Relaxed structures from a DFT study of Al in place of Ti at the 180° domain wall on (100) in tetragonal PbTiO3

They can include metastable forms and reference structures, such as a clean host or a free molecule. Learned potentials proposed many of the starting structures, and made any amorphous part.

The defect with the wall at one place (AlO108Pb36Ti35, charge -1), relaxed in r2SCAN+rVV10:
180
Lattice="8.2658 0 0 0 7.8106 0 0.0004 0.0001 35.1343" pbc="T T T"
O 2.023 1.864 -0.002
O 6.156 1.861 -0.002
O 2.025 5.767 -0.002
O 6.157 5.769 -0.002
O 0.066 1.917 1.92
O 4.198 1.917 1.92
Ti 1.877 2.006 1.944
Ti 6.01 2.007 1.943
O 0.066 5.822 1.919
O 4.199 5.822 1.92
Ti 1.878 5.912 1.943
Ti 6.01 5.911 1.944
O 2.136 3.876 1.965
O 6.269 3.877 1.964
O 2.136 7.782 1.965
O 6.27 7.781 1.965
Pb 3.752 0.03 3.91
Pb 7.885 0.031 3.909
O 2.177 1.922 3.906
O 6.31 1.922 3.905
Pb 3.753 3.936 3.91
Pb 7.886 3.935 3.91
O 2.178 5.827 3.905
O 6.31 5.827 3.905
O 0.083 1.93 5.856
O 4.215 1.931 5.856
Ti 1.854 1.954 5.864
Ti 5.986 1.954 5.865
O 2.178 3.887 5.856
O 6.311 3.887 5.855
O 0.083 5.835 5.856
O 4.216 5.835 5.856
Ti 1.854 5.86 5.865
Ti 5.987 5.859 5.864
O 2.178 7.793 5.854
O 6.311 7.792 5.854
Pb 3.749 0.028 7.831
Pb 7.882 0.03 7.83
O 2.172 1.921 7.809
O 6.305 1.921 7.808
Pb 3.749 3.936 7.831
Pb 7.882 3.934 7.83
O 2.173 5.828 7.809
O 6.305 5.827 7.808
O 2.123 3.876 9.745
O 6.256 3.876 9.744
O 2.125 7.782 9.747
O 6.257 7.78 9.744
O 0.057 1.914 9.789
O 4.189 1.916 9.791
Ti 1.869 2.002 9.782
Ti 6 2.005 9.786
O 0.056 5.822 9.791
O 4.19 5.82 9.791
Ti 1.868 5.909 9.788
Ti 6.002 5.908 9.783
O 2.001 1.87 11.72
O 6.138 1.863 11.718
O 2.003 5.769 11.72
O 6.137 5.774 11.718
Pb 4.122 0.194 11.755
Pb 8.245 0.198 11.752
Pb 4.113 4.106 11.755
Pb 8.261 4.103 11.758
O 3.98 1.924 13.631
O 8.114 1.925 13.636
O 3.982 5.831 13.63
O 8.114 5.829 13.634
Ti 2.17 2.008 13.675
Ti 6.303 2.011 13.685
O 1.904 3.882 13.675
O 6.038 3.883 13.672
Ti 2.172 5.917 13.693
Ti 6.303 5.915 13.675
O 1.905 7.788 13.675
O 6.04 7.786 13.672
O 1.879 1.93 15.624
O 6.006 1.93 15.617
O 1.887 5.835 15.63
O 6.016 5.834 15.621
Pb 0.299 0.035 15.669
Pb 4.439 0.037 15.671
Pb 0.303 3.933 15.668
Pb 4.439 3.926 15.671
O 3.98 1.938 17.554
O 8.11 1.939 17.559
Ti 2.214 1.953 17.59
Ti 6.34 1.955 17.62
O 1.893 3.896 17.575
O 6.025 3.898 17.557
O 3.982 5.844 17.59
O 8.127 5.845 17.572
Ti 2.208 5.858 17.625
Ti 6.352 5.859 17.58
O 1.892 7.798 17.574
O 6.023 7.795 17.558
O 1.905 1.94 19.525
O 6.042 1.937 19.53
O 6.043 5.845 19.515
Pb 0.338 3.932 19.585
Pb 4.398 3.972 19.607
O 1.923 5.846 19.562
Pb 0.34 7.78 19.585
Pb 4.406 7.753 19.599
Ti 2.225 1.944 21.474
O 4 1.942 21.47
Ti 6.365 1.948 21.473
O 8.144 1.941 21.471
O 1.928 3.923 21.469
O 6.052 3.887 21.471
Al 2.232 5.85 21.473
O 4.047 5.838 21.465
O 8.115 5.847 21.471
Ti 6.322 5.853 21.474
O 1.929 7.771 21.47
O 6.049 7.805 21.471
O 1.909 1.941 23.416
O 6.042 1.937 23.413
Pb 0.343 3.929 23.368
Pb 4.406 3.962 23.354
O 1.927 5.845 23.38
O 6.045 5.846 23.427
Pb 0.344 7.775 23.368
Pb 4.412 7.754 23.361
Ti 6.349 1.947 25.329
O 3.989 5.845 25.348
Ti 2.216 5.851 25.32
Ti 2.221 1.946 25.356
O 3.986 1.939 25.382
O 8.118 1.941 25.377
O 1.9 3.896 25.367
O 6.031 3.898 25.383
O 8.133 5.846 25.365
Ti 6.359 5.851 25.366
O 1.9 7.797 25.366
O 6.029 7.794 25.383
Pb 4.448 0.006 27.285
O 1.889 1.938 27.32
O 6.016 1.939 27.326
Pb 0.313 3.902 27.287
Pb 4.449 3.894 27.285
O 1.896 5.844 27.314
O 6.025 5.843 27.323
Pb 0.312 7.809 27.287
O 3.975 1.937 29.282
O 8.111 1.937 29.277
Ti 2.205 1.951 29.267
Ti 6.34 1.951 29.258
O 1.882 3.892 29.276
O 6.016 3.892 29.28
O 3.978 5.842 29.283
O 8.109 5.842 29.279
Ti 2.209 5.857 29.25
Ti 6.339 5.857 29.267
O 1.882 7.798 29.276
O 6.016 7.797 29.279
Pb 0.304 0.026 31.206
Pb 4.436 0.031 31.207
O 1.88 1.926 31.226
O 6.012 1.925 31.227
Pb 0.305 3.94 31.207
Pb 4.436 3.935 31.207
O 1.879 5.832 31.225
O 6.015 5.832 31.227
O 3.987 1.919 33.214
O 8.122 1.92 33.215
Ti 2.176 2.008 33.183
Ti 6.311 2.009 33.179
O 1.916 3.878 33.169
O 6.049 3.879 33.17
O 3.989 5.825 33.213
O 8.121 5.825 33.214
Ti 2.177 5.914 33.178
Ti 6.309 5.914 33.183
O 1.917 7.784 33.169
O 6.049 7.784 33.171
Pb 4.101 0.204 35.123
Pb 8.228 0.203 35.126
Pb 4.099 4.109 35.125
Pb 8.237 4.109 35.124

The defect with the wall at one place (AlO108Pb36Ti35, charge -1), relaxed in r2SCAN+rVV10:
180
Lattice="8.2658 0 0 0 7.8106 0 0.0004 0.0001 35.1343" pbc="T T T"
Pb 4.093 0.2 0.041
Pb 8.219 0.197 0.043
O 2.068 1.866 0.009
O 6.197 1.861 0.007
Pb 4.082 4.105 0.042
Pb 8.23 4.108 0.042
O 2.066 5.769 0.009
O 6.198 5.774 0.008
O 0.091 1.922 1.921
O 4.222 1.925 1.925
O 0.09 5.831 1.92
O 4.222 5.827 1.924
Ti 1.902 2.01 1.964
Ti 6.034 2.012 1.973
O 2.164 3.881 1.964
O 6.299 3.883 1.962
Ti 1.9 5.918 1.982
Ti 6.033 5.915 1.963
O 2.167 7.788 1.966
O 6.296 7.786 1.964
O 2.192 1.93 3.914
O 6.331 1.93 3.908
O 2.185 5.833 3.919
O 6.322 5.833 3.911
Pb 3.773 0.036 3.959
Pb 7.899 0.038 3.956
Pb 3.769 3.936 3.957
Pb 7.898 3.929 3.958
O 0.092 1.939 5.845
O 4.227 1.94 5.849
O 6.314 3.898 5.849
O 6.315 7.795 5.848
Ti 1.858 1.953 5.879
Ti 5.998 1.955 5.907
O 2.18 3.896 5.866
O 0.09 5.844 5.879
O 4.211 5.846 5.861
Ti 1.864 5.858 5.914
Ti 5.986 5.859 5.869
O 2.18 7.798 5.864
O 2.167 1.94 7.815
O 6.298 1.937 7.82
O 6.295 5.846 7.805
Pb 3.734 3.931 7.874
Pb 7.938 3.969 7.892
O 2.148 5.847 7.852
Pb 3.733 7.779 7.875
Pb 7.931 7.754 7.885
O 0.073 1.942 9.76
Ti 1.848 1.944 9.762
O 4.195 1.941 9.76
Ti 5.974 1.947 9.762
O 2.145 3.924 9.759
O 6.286 3.888 9.76
O 0.025 5.839 9.758
Al 1.84 5.85 9.762
O 4.224 5.848 9.76
Ti 6.018 5.852 9.762
O 2.143 7.771 9.76
O 6.29 7.806 9.761
Pb 7.933 3.963 11.641
Pb 7.927 7.752 11.648
O 2.164 1.942 11.706
O 6.296 1.939 11.703
Pb 3.731 3.928 11.656
O 2.146 5.846 11.669
O 6.293 5.846 11.717
Pb 3.73 7.774 11.655
Ti 1.852 1.945 13.645
Ti 5.99 1.947 13.617
O 0.085 5.846 13.638
Ti 1.857 5.85 13.61
O 0.087 1.94 13.672
O 4.222 1.942 13.668
O 2.174 3.896 13.656
O 6.308 3.898 13.674
O 4.206 5.847 13.655
Ti 5.98 5.851 13.654
O 2.173 7.798 13.657
O 6.31 7.795 13.672
Pb 7.891 0.005 15.574
O 2.185 1.941 15.61
O 6.324 1.938 15.616
Pb 3.762 3.9 15.574
Pb 7.891 3.894 15.573
O 2.178 5.844 15.604
O 6.315 5.845 15.613
Pb 3.762 7.809 15.575
Ti 6 1.952 17.547
Ti 1.865 5.856 17.539
O 0.099 1.938 17.572
O 4.229 1.938 17.567
Ti 1.869 1.951 17.555
O 2.192 3.893 17.568
O 6.324 3.893 17.569
O 0.096 5.843 17.573
O 4.231 5.844 17.569
Ti 6.001 5.857 17.555
O 2.192 7.799 17.565
O 6.324 7.798 17.571
Pb 3.77 0.026 19.494
Pb 7.904 0.031 19.496
O 2.195 1.926 19.516
O 6.327 1.928 19.517
Pb 3.77 3.938 19.495
Pb 7.904 3.934 19.494
O 2.196 5.835 19.515
O 6.325 5.831 19.517
O 0.087 1.92 21.504
O 4.219 1.922 21.505
Ti 1.898 2.009 21.472
Ti 6.03 2.01 21.468
O 2.158 3.88 21.457
O 6.293 3.88 21.462
O 0.086 5.827 21.503
O 4.219 5.825 21.504
Ti 1.898 5.915 21.467
Ti 6.031 5.914 21.472
O 2.16 7.785 21.462
O 6.291 7.785 21.459
Pb 4.106 0.204 23.413
Pb 8.236 0.203 23.413
O 2.052 1.867 23.422
O 6.185 1.861 23.422
Pb 4.101 4.108 23.412
Pb 8.238 4.109 23.411
O 2.052 5.765 23.422
O 6.186 5.771 23.422
O 4.008 1.916 25.344
O 8.142 1.918 25.345
O 4.008 5.823 25.344
O 8.141 5.822 25.345
Ti 2.196 2.007 25.367
Ti 6.33 2.007 25.367
O 1.939 3.877 25.392
O 6.071 3.877 25.389
Ti 2.197 5.912 25.366
Ti 6.33 5.912 25.368
O 1.937 7.782 25.387
O 6.072 7.782 25.39
Pb 0.32 0.032 27.333
Pb 4.453 0.033 27.331
O 1.897 1.92 27.33
O 6.029 1.922 27.33
Pb 0.32 3.939 27.331
Pb 4.453 3.938 27.333
O 1.896 5.829 27.33
O 6.029 5.826 27.33
O 3.99 1.93 29.281
O 8.123 1.93 29.28
Ti 2.219 1.956 29.287
Ti 6.352 1.957 29.288
O 1.895 3.887 29.278
O 6.028 3.887 29.279
O 3.99 5.835 29.28
O 8.123 5.836 29.28
Ti 2.219 5.862 29.288
Ti 6.351 5.862 29.287
O 1.895 7.793 29.28
O 6.028 7.792 29.279
O 1.9 1.921 31.232
O 6.033 1.921 31.232
O 1.899 5.825 31.233
O 6.033 5.825 31.232
Pb 0.322 0.033 31.252
Pb 4.456 0.035 31.253
Pb 0.322 3.94 31.253
Pb 4.455 3.938 31.253
O 4.014 1.912 33.213
O 8.148 1.916 33.216
Ti 2.202 2.004 33.205
Ti 6.337 2.006 33.209
O 1.948 3.875 33.17
O 6.079 3.876 33.17
O 4.015 5.822 33.215
O 8.147 5.818 33.216
Ti 2.203 5.911 33.211
Ti 6.335 5.909 33.205
O 1.946 7.781 33.169
O 6.081 7.78 33.167

The defect with the wall at one place (AlO108Pb36Ti35, charge -1), relaxed in r2SCAN+rVV10:
180
Lattice="8.2658 0 0 0 7.8106 0 0.0004 0.0001 35.1343" pbc="T T T"
Pb 4.088 0.198 0.027
Pb 8.22 0.198 0.028
Pb 4.086 4.103 0.028
Pb 8.223 4.104 0.026
O 0.089 1.922 1.91
O 4.222 1.922 1.91
O 0.089 5.827 1.911
O 4.222 5.827 1.909
Ti 1.9 2.009 1.957
Ti 6.032 2.009 1.957
O 2.165 3.88 1.951
O 6.297 3.88 1.952
Ti 1.9 5.914 1.958
Ti 6.033 5.914 1.957
O 2.165 7.786 1.95
O 6.298 7.785 1.95
Pb 3.768 0.031 3.942
Pb 7.901 0.032 3.942
O 2.192 1.925 3.898
O 6.325 1.924 3.899
Pb 3.768 3.937 3.942
Pb 7.901 3.936 3.941
O 2.193 5.831 3.899
O 6.324 5.831 3.899
O 0.09 1.933 5.848
O 4.221 1.933 5.848
O 2.183 3.889 5.843
O 6.318 3.889 5.841
O 0.089 5.837 5.848
O 2.184 7.794 5.842
O 6.317 7.794 5.844
Ti 1.862 1.956 5.879
Ti 5.993 1.956 5.88
O 4.224 5.838 5.851
Ti 1.86 5.861 5.883
Ti 5.996 5.861 5.877
O 2.167 1.923 7.803
O 6.304 1.927 7.802
O 2.167 5.83 7.804
O 6.307 5.826 7.803
Pb 3.748 0.024 7.865
Pb 7.886 0.031 7.863
Pb 3.748 3.938 7.865
Pb 7.888 3.932 7.863
O 2.111 3.876 9.735
O 6.248 3.879 9.74
O 2.114 7.784 9.736
O 6.245 7.782 9.729
O 0.049 1.915 9.781
O 4.177 1.921 9.782
Ti 1.863 1.996 9.798
Ti 5.988 2 9.8
O 0.05 5.823 9.79
O 4.184 5.819 9.77
Ti 1.86 5.906 9.814
Ti 5.993 5.9 9.79
O 1.972 1.886 11.722
O 6.118 1.861 11.71
O 2.002 5.774 11.727
O 6.108 5.792 11.716
Pb 4.167 0.176 11.801
Pb 8.228 0.207 11.786
Pb 0.002 4.074 11.795
Pb 4.134 4.087 11.799
O 3.976 1.932 13.609
O 8.098 1.93 13.622
O 6.042 3.891 13.639
O 8.12 5.839 13.629
O 6.025 7.785 13.649
Ti 2.17 2.008 13.678
Ti 6.283 2.027 13.724
O 1.896 3.888 13.675
O 3.972 5.829 13.657
Ti 2.156 5.919 13.712
Ti 6.305 5.919 13.679
O 1.905 7.793 13.676
O 1.883 1.933 15.617
O 6.028 1.923 15.622
O 6.03 5.839 15.608
Pb 0.318 0.008 15.69
Pb 0.315 3.962 15.689
Pb 4.337 4.043 15.749
O 1.899 5.84 15.652
Pb 4.381 7.792 15.72
O 4.02 5.825 17.523
O 3.981 1.944 17.553
O 8.124 1.942 17.56
Ti 2.205 1.953 17.571
Ti 6.345 1.963 17.57
O 1.908 3.925 17.556
O 6.035 3.892 17.562
Al 2.202 5.861 17.57
Ti 6.31 5.866 17.575
O 8.103 5.851 17.561
O 1.909 7.774 17.558
O 6.025 7.807 17.562
O 1.895 1.945 19.506
O 6.021 1.938 19.504
Pb 0.332 3.933 19.479
Pb 4.399 3.962 19.476
O 1.913 5.848 19.471
O 6.025 5.849 19.515
Pb 0.334 7.781 19.476
Pb 4.41 7.775 19.487
Ti 6.343 1.95 21.434
O 3.98 5.848 21.438
Ti 2.208 5.853 21.419
Ti 2.211 1.947 21.458
O 3.976 1.942 21.467
O 8.11 1.945 21.465
O 1.892 3.899 21.453
O 6.021 3.901 21.465
O 8.123 5.85 21.452
Ti 6.35 5.852 21.467
O 1.892 7.801 21.453
O 6.017 7.798 21.464
Pb 4.444 0.001 23.399
O 1.886 1.943 23.409
O 6.013 1.942 23.412
Pb 0.311 3.9 23.399
Pb 4.444 3.891 23.399
O 1.891 5.849 23.403
O 6.022 5.848 23.41
Pb 0.311 7.803 23.399
Ti 2.208 1.944 25.366
O 3.977 1.942 25.364
Ti 6.344 1.944 25.358
O 8.113 1.942 25.36
O 1.886 3.895 25.362
O 6.019 3.895 25.363
Ti 2.212 5.849 25.35
O 3.98 5.847 25.363
Ti 6.342 5.849 25.366
O 8.111 5.847 25.362
O 1.886 7.8 25.362
O 6.019 7.8 25.364
O 1.887 1.939 27.316
O 6.019 1.939 27.316
Pb 0.313 3.903 27.318
Pb 4.445 3.898 27.319
O 1.886 5.845 27.315
O 6.021 5.844 27.316
Pb 0.313 7.801 27.318
Pb 4.445 7.806 27.319
Ti 2.212 1.949 29.279
O 3.982 1.936 29.273
Ti 6.347 1.949 29.275
O 8.117 1.936 29.274
O 1.889 3.891 29.266
O 6.022 3.891 29.266
O 3.984 5.842 29.272
O 8.116 5.842 29.274
Ti 2.214 5.854 29.274
Ti 6.346 5.854 29.279
O 1.889 7.797 29.266
O 6.022 7.796 29.266
Pb 0.318 0.026 31.239
Pb 4.451 0.028 31.239
O 1.896 1.925 31.22
O 6.028 1.925 31.22
Pb 0.318 3.934 31.239
Pb 4.451 3.931 31.239
O 1.895 5.83 31.22
O 6.028 5.83 31.221
O 4.011 1.917 33.203
O 8.145 1.917 33.203
Ti 2.2 2.004 33.196
Ti 6.333 2.004 33.195
O 1.944 3.877 33.157
O 6.077 3.877 33.157
O 4.012 5.822 33.203
O 8.144 5.822 33.203
Ti 2.2 5.909 33.194
Ti 6.332 5.909 33.196
O 1.944 7.782 33.157
O 6.077 7.782 33.157
O 2.064 1.866 35.13
O 6.197 1.865 35.13
O 2.064 5.77 35.13
O 6.198 5.771 35.13

The defect with the wall at one place (AlO108Pb36Ti35, charge -1), relaxed in r2SCAN+rVV10:
180
Lattice="8.2658 0 0 0 7.8106 0 0.0004 0.0001 35.1343" pbc="T T T"
Pb 4.095 0.198 0.039
Pb 8.226 0.198 0.04
Pb 4.093 4.103 0.04
Pb 8.228 4.104 0.039
O 0.11 1.932 1.903
O 4.243 1.932 1.903
O 2.187 3.89 1.942
O 6.32 3.89 1.941
O 0.11 5.838 1.903
O 4.243 5.837 1.903
O 2.187 7.795 1.941
O 6.32 7.795 1.941
Ti 1.921 2.016 1.959
Ti 6.053 2.016 1.96
Ti 1.92 5.921 1.96
Ti 6.053 5.921 1.96
O 2.212 1.936 3.893
O 6.346 1.937 3.892
O 2.212 5.842 3.893
O 6.345 5.842 3.892
Pb 3.79 0.035 3.95
Pb 7.923 0.036 3.95
Pb 3.79 3.942 3.95
Pb 7.923 3.94 3.95
O 0.11 1.946 5.836
O 4.242 1.946 5.837
O 2.203 3.901 5.835
O 6.336 3.901 5.834
O 0.109 5.851 5.838
O 4.242 5.851 5.838
O 2.203 7.806 5.836
O 6.336 7.806 5.834
Ti 1.881 1.959 5.879
Ti 6.013 1.959 5.882
Ti 1.88 5.864 5.883
Ti 6.014 5.864 5.88
O 2.19 1.948 7.799
O 6.324 1.947 7.797
O 2.19 5.852 7.8
O 6.324 5.853 7.798
Pb 7.903 0.002 7.87
Pb 3.77 3.912 7.87
Pb 7.903 3.908 7.87
Pb 3.77 7.809 7.87
O 2.178 3.902 9.742
O 6.306 3.901 9.736
O 2.178 7.806 9.741
O 6.306 7.806 9.737
O 0.086 1.947 9.751
O 4.213 1.948 9.756
Ti 1.858 1.952 9.792
Ti 5.986 1.952 9.801
O 0.083 5.854 9.753
Ti 1.854 5.857 9.809
O 4.217 5.853 9.751
Ti 5.989 5.857 9.798
O 2.163 1.946 11.706
O 6.292 1.946 11.7
O 2.164 5.853 11.716
O 6.28 5.851 11.707
Pb 3.754 0.005 11.798
Pb 7.871 0.018 11.801
Pb 3.755 3.908 11.797
Pb 7.87 3.893 11.801
O 0.056 1.946 13.648
O 4.159 1.946 13.647
O 6.233 3.9 13.624
O 6.231 7.802 13.623
Ti 1.86 1.959 13.697
Ti 5.95 1.957 13.736
O 2.094 3.903 13.655
O 0.041 5.849 13.682
Ti 1.85 5.864 13.73
O 4.168 5.852 13.704
Ti 5.983 5.863 13.705
O 2.092 7.802 13.657
O 1.923 1.942 15.628
O 6.114 1.94 15.627
O 6.109 5.843 15.623
Pb 0.103 0.015 15.706
Pb 0.093 3.946 15.699
O 1.946 5.846 15.654
Pb 4.093 4.039 15.789
Pb 4.096 7.717 15.798
O 3.961 1.945 17.536
O 8.099 1.947 17.544
O 1.896 3.925 17.549
O 3.97 5.854 17.475
O 8.112 5.851 17.537
O 1.891 7.783 17.545
Ti 2.16 1.958 17.57
Ti 6.295 1.959 17.55
O 6.02 3.9 17.571
Al 2.113 5.858 17.579
Ti 6.288 5.863 17.562
O 6.019 7.804 17.569
O 1.866 1.947 19.51
O 5.988 1.945 19.511
Pb 0.308 3.924 19.502
Pb 4.402 3.939 19.508
O 1.881 5.853 19.474
O 5.999 5.852 19.513
Pb 0.311 7.792 19.499
Pb 4.402 7.781 19.511
Ti 6.325 1.949 21.442
Ti 2.19 5.854 21.422
O 3.962 5.852 21.438
O 8.102 5.851 21.447
Ti 2.191 1.949 21.465
O 3.958 1.946 21.462
O 8.093 1.948 21.458
O 1.871 3.901 21.45
O 5.998 3.903 21.459
Ti 6.33 5.854 21.468
O 1.871 7.804 21.451
O 5.999 7.801 21.46
Pb 4.43 0.001 23.416
O 1.872 1.946 23.408
O 6 1.946 23.41
Pb 0.298 3.905 23.415
Pb 4.43 3.895 23.416
O 1.875 5.851 23.4
O 6.009 5.85 23.408
Pb 0.299 7.802 23.415
Ti 2.201 1.947 25.372
O 3.97 1.945 25.36
Ti 6.337 1.947 25.363
O 8.106 1.945 25.357
O 1.879 3.898 25.356
O 6.012 3.898 25.358
O 8.104 5.85 25.358
Ti 2.205 5.852 25.356
O 3.973 5.85 25.358
Ti 6.335 5.852 25.371
O 1.879 7.803 25.355
O 6.012 7.802 25.357
O 1.885 1.942 27.312
O 6.017 1.942 27.312
Pb 0.311 3.906 27.331
Pb 4.443 3.901 27.332
O 1.885 5.848 27.31
O 6.019 5.848 27.312
Pb 0.311 7.804 27.331
Pb 4.443 7.809 27.332
O 3.987 1.94 29.268
O 8.122 1.94 29.268
Ti 2.217 1.952 29.283
Ti 6.352 1.953 29.28
O 1.895 3.895 29.258
O 6.027 3.895 29.258
O 3.989 5.846 29.267
O 8.121 5.846 29.268
Ti 2.219 5.858 29.278
Ti 6.35 5.858 29.283
O 1.895 7.8 29.258
O 6.027 7.8 29.259
O 1.907 1.929 31.216
O 6.039 1.929 31.215
O 1.907 5.835 31.215
O 6.039 5.834 31.216
Pb 0.327 0.029 31.251
Pb 4.46 0.032 31.251
Pb 0.328 3.937 31.251
Pb 4.46 3.935 31.251
O 1.962 3.882 33.149
O 6.095 3.882 33.15
O 1.962 7.787 33.15
O 6.095 7.787 33.149
O 4.028 1.922 33.195
O 8.162 1.922 33.195
Ti 2.216 2.007 33.199
Ti 6.35 2.007 33.198
O 4.029 5.828 33.195
O 8.161 5.827 33.194
Ti 2.217 5.912 33.197
Ti 6.349 5.912 33.199
O 2.09 1.876 35.126
O 6.222 1.874 35.125
O 2.089 5.779 35.126
O 6.223 5.781 35.126

The defect with the wall at one place (AlO108Pb36Ti35, charge -1), relaxed in r2SCAN+rVV10:
180
Lattice="8.2658 0 0 0 7.8106 0 0.0004 0.0001 35.1343" pbc="T T T"
O 1.984 1.877 0.012
O 6.118 1.876 0.013
O 1.985 5.781 0.013
O 6.118 5.783 0.013
O 0.047 1.923 1.944
O 4.179 1.924 1.944
Ti 1.859 2.008 1.94
Ti 5.991 2.008 1.941
O 0.046 5.829 1.944
O 4.18 5.829 1.944
Ti 1.858 5.914 1.941
Ti 5.992 5.913 1.94
O 2.112 3.884 1.99
O 6.246 3.884 1.989
O 2.113 7.789 1.989
O 6.245 7.789 1.99
Pb 3.748 0.031 3.887
Pb 7.881 0.033 3.887
O 2.168 1.93 3.923
O 6.302 1.931 3.923
Pb 3.747 3.938 3.887
Pb 7.881 3.936 3.887
O 2.168 5.836 3.924
O 6.301 5.836 3.923
O 0.087 1.941 5.87
O 4.219 1.942 5.87
Ti 1.858 1.954 5.855
Ti 5.989 1.954 5.859
O 2.18 3.896 5.88
O 6.313 3.896 5.88
O 0.086 5.847 5.872
O 4.22 5.847 5.871
Ti 1.856 5.859 5.86
Ti 5.991 5.859 5.855
O 2.18 7.801 5.88
O 6.313 7.801 5.88
Pb 7.898 -0.001 7.807
O 2.19 1.943 7.826
O 6.324 1.943 7.826
Pb 3.764 3.907 7.807
Pb 7.898 3.902 7.807
O 2.191 5.848 7.828
O 6.321 5.849 7.826
Pb 3.764 7.805 7.807
O 0.105 1.945 9.779
Ti 1.874 1.947 9.766
O 4.235 1.945 9.781
Ti 6.004 1.947 9.775
O 2.196 3.898 9.783
O 6.329 3.899 9.781
O 0.102 5.851 9.78
Ti 1.87 5.852 9.782
O 4.237 5.851 9.781
Ti 6.006 5.852 9.767
O 2.196 7.804 9.783
O 6.329 7.803 9.781
Pb 7.911 0 11.723
O 2.203 1.946 11.731
O 6.341 1.946 11.729
Pb 3.776 3.904 11.724
Pb 7.911 3.894 11.723
O 2.2 5.851 11.738
O 6.332 5.851 11.731
Pb 3.777 7.801 11.723
O 0.117 1.947 13.676
Ti 1.884 1.947 13.673
O 4.248 1.947 13.681
Ti 6.016 1.947 13.697
O 2.204 3.901 13.688
O 6.342 3.903 13.679
O 0.113 5.852 13.7
Ti 1.885 5.852 13.717
O 4.239 5.852 13.691
Ti 6.011 5.852 13.671
O 2.204 7.804 13.688
O 6.342 7.801 13.679
O 2.209 1.948 15.628
O 6.353 1.948 15.628
Pb 3.765 3.918 15.638
Pb 7.939 3.931 15.629
O 6.342 5.853 15.626
Pb 3.766 7.787 15.637
Pb 7.939 7.774 15.629
O 2.194 5.853 15.665
O 0.115 1.949 17.603
Ti 1.914 1.946 17.568
O 4.242 1.948 17.594
Ti 6.046 1.947 17.588
O 2.183 3.925 17.592
O 6.322 3.902 17.569
Al 1.962 5.853 17.559
O 4.229 5.854 17.602
Ti 6.053 5.852 17.576
O 2.182 7.783 17.591
O 6.322 7.806 17.568
O 0.105 5.854 17.664
Pb 8.244 4.014 19.345
Pb 8.244 7.689 19.347
Pb 3.971 3.91 19.433
Pb 3.974 7.792 19.435
O 2.154 1.95 19.51
O 6.228 1.95 19.512
O 2.13 5.856 19.484
O 6.234 5.856 19.515
Ti 2.216 1.948 21.442
Ti 6.392 1.948 21.402
Ti 2.226 5.854 21.408
Ti 6.357 5.853 21.433
O 8.173 5.855 21.435
O 4.019 1.95 21.491
O 8.182 1.95 21.491
O 1.983 3.905 21.482
O 6.11 3.904 21.515
O 4.035 5.856 21.458
O 1.982 7.805 21.482
O 6.109 7.806 21.515
Pb 4.47 0.013 23.336
Pb 0.321 3.902 23.34
Pb 4.47 3.887 23.336
Pb 0.321 7.809 23.34
O 1.912 1.95 23.432
O 6.05 1.951 23.438
O 1.912 5.856 23.421
O 6.061 5.856 23.432
Ti 2.218 1.952 25.345
Ti 6.355 1.952 25.336
Ti 2.222 5.857 25.329
Ti 6.352 5.857 25.34
O 3.99 1.95 25.387
O 8.128 1.95 25.382
O 1.898 3.904 25.396
O 6.035 3.904 25.402
O 3.992 5.856 25.385
O 8.124 5.855 25.387
O 1.897 7.808 25.396
O 6.035 7.808 25.402
Pb 0.305 0 27.267
Pb 4.438 0.003 27.267
O 1.885 1.95 27.339
O 6.017 1.95 27.342
Pb 0.305 3.913 27.267
Pb 4.438 3.909 27.267
O 1.885 5.855 27.338
O 6.017 5.855 27.341
O 3.965 1.948 29.302
O 8.099 1.948 29.302
Ti 2.194 1.961 29.258
Ti 6.328 1.961 29.255
O 1.872 3.903 29.303
O 6.005 3.903 29.305
Ti 2.195 5.866 29.254
O 3.966 5.854 29.301
Ti 6.327 5.866 29.257
O 8.099 5.853 29.3
O 1.872 7.808 29.303
O 6.005 7.808 29.305
Pb 0.284 0.037 31.187
Pb 4.418 0.038 31.187
O 1.863 1.939 31.246
O 5.995 1.939 31.247
Pb 0.285 3.944 31.187
Pb 4.418 3.942 31.187
O 1.863 5.844 31.246
O 5.996 5.844 31.246
O 3.964 1.934 33.236
O 8.098 1.934 33.235
Ti 2.154 2.018 33.179
Ti 6.287 2.018 33.178
O 1.887 3.892 33.197
O 6.02 3.892 33.198
O 3.965 5.84 33.235
O 8.098 5.84 33.235
Ti 2.154 5.923 33.178
Ti 6.287 5.923 33.178
O 1.887 7.797 33.197
O 6.02 7.797 33.198
Pb 4.116 0.199 35.097
Pb 8.246 0.2 35.098
Pb 4.113 4.105 35.098
Pb 8.248 4.105 35.098
